Relaxed crystal structures

CuInHfS4 (P4122), relaxed in r2SCAN+rVV10:
{"group": "P4_122", "cell": {"a": 7.408, "c": 10.366}, "sites": [["Cu", "4c", 0.2447, 0.2447, 0.375], ["In", "4a", 0, 0.2488, 0], ["Hf", "4b", 0.5, 0.2561, 0], ["S", "8d", 0.9902, 0.2586, 0.2505], ["S", "8d", 0.4991, 0.2581, 0.2449]]}

CuInTiS4 (P4122), relaxed in r2SCAN+rVV10:
{"group": "P4_122", "cell": {"a": 7.288, "c": 10.107}, "sites": [["Cu", "4c", 0.2432, 0.2432, 0.375], ["In", "4a", 0, 0.2505, 0], ["Ti", "4b", 0.5, 0.2729, 0], ["S", "8d", 0.981, 0.2687, 0.2542], ["S", "8d", 0.4959, 0.265, 0.2405]]}

LiInHfS4 (P4122), relaxed in r2SCAN+rVV10:
{"group": "P4_122", "cell": {"a": 7.562, "c": 10.496}, "sites": [["Li", "4c", 0.2453, 0.2453, 0.375], ["In", "4a", 0, 0.2488, 0], ["Hf", "4b", 0.5, 0.2563, 0], ["S", "8d", 0.9806, 0.2587, 0.2467], ["S", "8d", 0.5073, 0.2586, 0.2421]]}

CuInZr2S6 (P21/m), relaxed in r2SCAN+rVV10:
{"group": "P2_1/m", "cell": {"a": 6.493, "b": 11.013, "c": 6.021, "beta": 89.29}, "sites": [["Cu", "2e", 0.4006, 0.25, 0.3804], ["In", "2e", 0.7506, 0.25, 0.9417], ["Zr", "4f", 0.7502, 0.5797, -0.0141], ["S", "2e", 0.0808, 0.25, 0.238], ["S", "2e", 0.3999, 0.25, 0.7528], ["S", "4f", 0.0656, 0.5759, 0.2527], ["S", "4f", 0.5845, 0.4131, 0.2349]]}

CuInZr2S6 (P-1), relaxed in r2SCAN+rVV10:
{"group": "P-1", "cell": {"a": 7.483, "b": 9.852, "c": 7.102, "alpha": 59.09, "beta": 74.31, "gamma": 78.31}, "sites": [["Cu", "2i", 0.7121, 0.7453, 0.3919], ["In", "2i", 0.6702, 0.3321, 0.0417], ["Zr", "1a", 0, 0, 0], ["Zr", "1d", 0.5, 0, 0], ["Zr", "2i", 0.1604, 0.3324, -0.0148], ["S", "2i", 0.1804, 0.0289, 0.2365], ["S", "2i", 0.6815, 0.023, 0.246], ["S", "2i", 0.3405, 0.3652, 0.2354], ["S", "2i", 0.8658, 0.3625, 0.257], ["S", "2i", 0.019, 0.6958, 0.2466], ["S", "2i", 0.5188, 0.6957, 0.2386]]}

CuInZr2S6 (P-1), relaxed in r2SCANh:
{"group": "P-1", "cell": {"a": 7.515, "b": 9.874, "c": 7.179, "alpha": 59.48, "beta": 74.55, "gamma": 78.37}, "sites": [["Cu", "2i", 0.7123, 0.7441, 0.3959], ["In", "2i", 0.6683, 0.3332, 0.0385], ["Zr", "1a", 0, 0, 0], ["Zr", "1d", 0.5, 0, 0], ["Zr", "2i", 0.1608, 0.3328, -0.0151], ["S", "2i", 0.182, 0.0312, 0.2305], ["S", "2i", 0.6831, 0.0255, 0.2394], ["S", "2i", 0.3417, 0.3663, 0.2332], ["S", "2i", 0.8656, 0.3643, 0.2489], ["S", "2i", 0.0178, 0.6983, 0.2417], ["S", "2i", 0.5212, 0.6983, 0.2348]]}

Na2CuIn3Hf3S12 (P-1), relaxed in r2SCAN+rVV10:
{"group": "P-1", "cell": {"a": 7.438, "b": 9.866, "c": 13.887, "alpha": 69.07, "beta": 74.31, "gamma": 79.21}, "sites": [["Na", "2i", 0.678, 0.8471, 0.0011], ["Na", "1c", 0, 0.5, 0], ["Na", "1e", 0.5, 0.5, 0], ["Cu", "2i", 0.7095, 0.7363, 0.453], ["In", "2i", 0.3435, 0.606, 0.2495], ["In", "2i", 0.6776, 0.2806, 0.2589], ["In", "2i", 0.166, 0.2672, 0.268], ["Hf", "2i", 0.8416, 0.6052, 0.2698], ["Hf", "2i", 0.5049, 0.9345, 0.2761], ["Hf", "2i", 0.0027, 0.933, 0.276], ["S", "2i", 0.521, 0.6629, 0.3775], ["S", "2i", 0.015, 0.6623, 0.3804], ["S", "2i", 0.6854, 0.989, 0.3858], ["S", "2i", 0.1852, 0.984, 0.3845], ["S", "2i", 0.8447, 0.3384, 0.3767], ["S", "2i", 0.3541, 0.3397, 0.3704], ["S", "2i", 0.8279, 0.8789, 0.1583], ["S", "2i", 0.3291, 0.8828, 0.1547], ["S", "2i", 0.9967, 0.2009, 0.1517], ["S", "2i", 0.4958, 0.2031, 0.1523], ["S", "2i", 0.1528, 0.5522, 0.1428], ["S", "2i", 0.6749, 0.5596, 0.139]]}

Na3CuSc2In2S8 (P2/m), relaxed in r2SCAN+rVV10:
{"group": "P2/m", "cell": {"a": 6.525, "b": 3.768, "c": 25.714, "beta": 90}, "sites": [["Na", "1a", 0, 0, 0], ["Na", "1e", 0.5, 0.5, 0], ["Na", "2m", 0.3329, 0, 0.258], ["Na", "2n", 0.8336, 0.5, 0.2577], ["Cu", "2m", 0.6757, 0, 0.4726], ["Sc", "2m", -0.0017, 0, 0.3841], ["Sc", "2n", 0.5021, 0.5, 0.3844], ["In", "2m", 0.6666, 0, 0.129], ["In", "2n", 0.1667, 0.5, 0.1289], ["S", "2m", 0.3333, 0, 0.0716], ["S", "2n", 0.8333, 0.5, 0.0716], ["S", "2m", 0.0001, 0, 0.1863], ["S", "2n", 0.4998, 0.5, 0.1863], ["S", "2m", 0.6676, 0, 0.3286], ["S", "2n", 0.1657, 0.5, 0.3292], ["S", "2m", 0.3349, 0, 0.4388], ["S", "2n", 0.8329, 0.5, 0.4406]]}

Na4CuSc2In3ZrS12 (C2/m), relaxed in r2SCAN+rVV10:
{"group": "C2/m", "cell": {"a": 13.009, "b": 7.566, "c": 19.59, "beta": 102.41}, "sites": [["Na", "4i", 0.7232, 0, 0.1737], ["Na", "4i", 0.2204, 0, 0.1717], ["Na", "8j", 0.4731, 0.2506, 0.1738], ["Cu", "4i", 0.6491, 0, 0.4662], ["Sc", "8j", 0.6963, 0.2467, 0.3466], ["Zr", "4i", 0.4524, 0, 0.3511], ["In", "2a", 0, 0, 0], ["In", "2b", 0, 0.5, 0], ["In", "4e", 0.25, 0.25, 0], ["In", "4i", 0.9406, 0, 0.3412], ["S", "4i", 0.8584, 0, 0.0772], ["S", "4i", 0.3584, 0, 0.077], ["S", "8j", 0.6082, 0.2497, 0.0771], ["S", "4i", 0.5862, 0, 0.2689], ["S", "4i", 0.0875, 0, 0.2702], ["S", "8j", 0.8358, 0.2582, 0.268], ["S", "4i", 0.8009, 0, 0.4185], ["S", "4i", 0.3024, 0, 0.4169], ["S", "8j", 0.5544, 0.2453, 0.4202]]}

Na4CuSc2In3ZrS12 (P21/m), relaxed in r2SCAN+rVV10:
{"group": "P2_1/m", "cell": {"a": 13.102, "b": 3.752, "c": 19.221, "beta": 96.3}, "sites": [["Na", "2e", 0.2344, 0.75, 0.1737], ["Na", "2e", 0.9887, 0.25, 0.1741], ["Na", "2e", 0.737, 0.75, 0.1748], ["Na", "2e", 0.4841, 0.25, 0.1716], ["Cu", "2e", 0.209, 0.25, 0.4663], ["Sc", "2e", 0.3439, 0.25, 0.3454], ["Sc", "2e", 0.101, 0.75, 0.3482], ["In", "2e", 0.1249, 0.25, -0.0006], ["In", "2e", 0.6253, 0.25, 0.0004], ["In", "2e", 0.8577, 0.25, 0.3496], ["Zr", "2e", 0.5903, 0.75, 0.3463], ["S", "2e", 0.3037, 0.25, 0.0769], ["S", "2e", 0.0544, 0.75, 0.0769], ["S", "2e", 0.8043, 0.25, 0.0779], ["S", "2e", 0.5541, 0.75, 0.0773], ["S", "2e", 0.1713, 0.25, 0.2693], ["S", "2e", 0.9194, 0.75, 0.2695], ["S", "2e", 0.6614, 0.25, 0.2685], ["S", "2e", 0.4171, 0.75, 0.2689], ["S", "2e", 0.2805, 0.75, 0.4215], ["S", "2e", 0.0369, 0.25, 0.4216], ["S", "2e", 0.7724, 0.75, 0.4162], ["S", "2e", 0.5259, 0.25, 0.4177]]}

Na4CuSc2In3ZrS12 (P2/m), relaxed in r2SCAN+rVV10:
{"group": "P2/m", "cell": {"a": 6.537, "b": 3.755, "c": 38.268, "beta": 93.59}, "sites": [["Na", "2m", 0.3767, 0, 0.1627], ["Na", "2n", 0.8725, 0.5, 0.1636], ["Na", "2m", 0.106, 0, 0.337], ["Na", "2n", 0.6052, 0.5, 0.3368], ["Cu", "2m", 0.8174, 0, 0.4816], ["Sc", "2m", 0.4724, 0, 0.4219], ["Sc", "2n", 0.9685, 0.5, 0.4221], ["In", "2m", 0.7402, 0, 0.25], ["In", "2n", 0.2398, 0.5, 0.25], ["In", "2n", 0.5197, 0.5, 0.0746], ["Zr", "2m", 0.0219, 0, 0.0743], ["S", "2m", 0.3355, 0, 0.0396], ["S", "2n", 0.8528, 0.5, 0.0391], ["S", "2m", 0.696, 0, 0.1146], ["S", "2n", 0.1817, 0.5, 0.1161], ["S", "2m", 0.0595, 0, 0.2114], ["S", "2n", 0.5589, 0.5, 0.2113], ["S", "2m", 0.4208, 0, 0.2886], ["S", "2n", 0.9208, 0.5, 0.2887], ["S", "2m", 0.7892, 0, 0.3845], ["S", "2n", 0.2911, 0.5, 0.3849], ["S", "2m", 0.1495, 0, 0.4588], ["S", "2n", 0.6519, 0.5, 0.46]]}
